Relaxed structures: Fm-3m MgO(100) on P63/mmc K3P(0001)

10 cells of MgO(100) on 3 of K3P(0001), with [01-1] along [11-20]; the film is strained by −0.9% and −4.7% in the plane and +1.8% along its normal. The learned potential PET-MAD placed the film on the substrate, for up to three pairs of terminations. DFT then relaxed up to 6 Å on each side of the interface, with the rest of the substrate held and the rest of the film rigid, and the same atoms of each slab alone.

The strained slab of Fm-3m MgO(100) alone (90 Mg and 90 O atoms), relaxed in r2SCAN+rVV10:
180
Lattice="5.6418 0 0 -2.8209 14.6578 0 0 0 30.24" pbc="T T F"
O 1.456 0.05 6.557
O 4.277 0.05 6.557
Mg 0.046 1.515 6.595
Mg 2.867 1.515 6.595
O 1.456 2.981 6.557
O 4.277 2.981 6.557
Mg 0.046 4.447 6.595
Mg 2.867 4.447 6.595
O 1.456 5.913 6.557
O 4.277 5.913 6.557
Mg 0.046 7.378 6.595
Mg 2.867 7.378 6.595
O -1.365 8.844 6.557
O 1.456 8.844 6.557
Mg 0.046 10.31 6.595
Mg 2.867 10.31 6.595
O -1.364 11.776 6.557
O 1.456 11.776 6.557
Mg 0.046 13.242 6.595
Mg 2.867 13.242 6.595
Mg 1.456 0.05 8.713
Mg 4.277 0.05 8.713
O 0.046 1.515 8.719
O 2.867 1.515 8.719
Mg 1.456 2.981 8.713
Mg 4.277 2.981 8.713
O 0.046 4.447 8.719
O 2.867 4.447 8.719
Mg 1.456 5.913 8.713
Mg 4.277 5.913 8.713
O 0.046 7.378 8.719
O 2.867 7.378 8.719
Mg -1.364 8.844 8.713
Mg 1.456 8.844 8.713
O 0.046 10.31 8.719
O 2.867 10.31 8.719
Mg -1.364 11.776 8.713
Mg 1.456 11.776 8.713
O 0.046 13.242 8.719
O 2.867 13.242 8.719
O 1.457 0.05 10.854
O 4.277 0.05 10.854
Mg 0.046 1.515 10.854
Mg 2.867 1.515 10.854
O 1.457 2.981 10.854
O 4.278 2.981 10.854
Mg 0.046 4.447 10.854
Mg 2.867 4.447 10.854
O 1.457 5.913 10.854
O 4.278 5.913 10.854
Mg 0.046 7.378 10.854
Mg 2.867 7.378 10.854
O -1.364 8.844 10.854
O 1.457 8.844 10.854
Mg 0.046 10.31 10.854
Mg 2.867 10.31 10.854
O -1.364 11.776 10.854
O 1.457 11.776 10.854
Mg 0.046 13.242 10.854
Mg 2.867 13.242 10.854
Mg 1.457 0.05 12.99
Mg 4.278 0.05 12.99
O 0.046 1.515 12.99
O 2.867 1.515 12.99
Mg 1.457 2.981 12.99
Mg 4.278 2.981 12.99
O 0.046 4.447 12.99
O 2.867 4.447 12.99
Mg 1.457 5.913 12.99
Mg 4.278 5.913 12.99
O 0.046 7.378 12.99
O 2.867 7.378 12.99
Mg -1.364 8.844 12.99
Mg 1.457 8.844 12.99
O 0.046 10.31 12.99
O 2.867 10.31 12.99
Mg -1.364 11.776 12.99
Mg 1.457 11.776 12.99
O 0.046 13.242 12.99
O 2.867 13.242 12.99
O 1.457 0.05 15.12
O 4.278 0.05 15.12
Mg 0.046 1.515 15.12
Mg 2.867 1.515 15.12
O 1.457 2.981 15.12
O 4.278 2.981 15.12
Mg 0.046 4.447 15.12
Mg 2.867 4.447 15.12
O 1.457 5.913 15.12
O 4.278 5.913 15.12
Mg 0.046 7.378 15.12
Mg 2.867 7.378 15.12
O -1.364 8.844 15.12
O 1.457 8.844 15.12
Mg 0.046 10.31 15.12
Mg 2.867 10.31 15.12
O -1.364 11.776 15.12
O 1.457 11.776 15.12
Mg 0.046 13.242 15.12
Mg 2.867 13.242 15.12
Mg 1.457 0.05 17.25
Mg 4.278 0.05 17.25
O 0.046 1.515 17.25
O 2.867 1.515 17.25
Mg 1.457 2.981 17.25
Mg 4.278 2.981 17.25
O 0.046 4.447 17.25
O 2.867 4.447 17.25
Mg 1.457 5.913 17.25
Mg 4.278 5.913 17.25
O 0.046 7.378 17.25
O 2.867 7.378 17.25
Mg -1.364 8.844 17.25
Mg 1.457 8.844 17.25
O 0.046 10.31 17.25
O 2.867 10.31 17.25
Mg -1.364 11.776 17.25
Mg 1.457 11.776 17.25
O 0.046 13.242 17.25
O 2.867 13.242 17.25
O 1.455 0.049 19.363
O 4.276 0.049 19.363
Mg 0.045 1.515 19.383
Mg 2.866 1.515 19.383
O 1.455 2.981 19.363
O 4.276 2.981 19.363
Mg 0.045 4.447 19.383
Mg 2.866 4.447 19.383
O 1.455 5.912 19.363
O 4.276 5.912 19.363
Mg 0.045 7.378 19.383
Mg 2.866 7.378 19.383
O -1.366 8.844 19.363
O 1.455 8.844 19.363
Mg 0.045 10.31 19.383
Mg 2.866 10.31 19.383
O -1.366 11.775 19.363
O 1.455 11.775 19.363
Mg 0.045 13.241 19.383
Mg 2.866 13.241 19.383
Mg 1.454 0.049 21.508
Mg 4.275 0.049 21.508
O 0.043 1.515 21.489
O 2.864 1.515 21.489
Mg 1.454 2.981 21.508
Mg 4.275 2.981 21.508
O 0.043 4.446 21.489
O 2.864 4.446 21.489
Mg 1.454 5.912 21.508
Mg 4.275 5.912 21.508
O 0.043 7.378 21.489
O 2.864 7.378 21.489
Mg -1.367 8.844 21.508
Mg 1.454 8.844 21.508
O 0.043 10.309 21.489
O 2.864 10.309 21.489
Mg -1.367 11.775 21.508
Mg 1.454 11.775 21.508
O 0.043 13.241 21.489
O 2.864 13.241 21.489
O 1.454 0.049 23.64
O 4.275 0.049 23.64
Mg 0.043 1.515 23.63
Mg 2.864 1.515 23.63
O 1.454 2.981 23.64
O 4.275 2.981 23.64
Mg 0.043 4.446 23.63
Mg 2.864 4.446 23.63
O 1.454 5.912 23.64
O 4.275 5.912 23.64
Mg 0.043 7.378 23.63
Mg 2.864 7.378 23.63
O -1.367 8.844 23.64
O 1.454 8.844 23.64
Mg 0.043 10.309 23.63
Mg 2.864 10.309 23.63
O -1.367 11.775 23.64
O 1.454 11.775 23.64
Mg 0.043 13.241 23.63
Mg 2.864 13.241 23.63
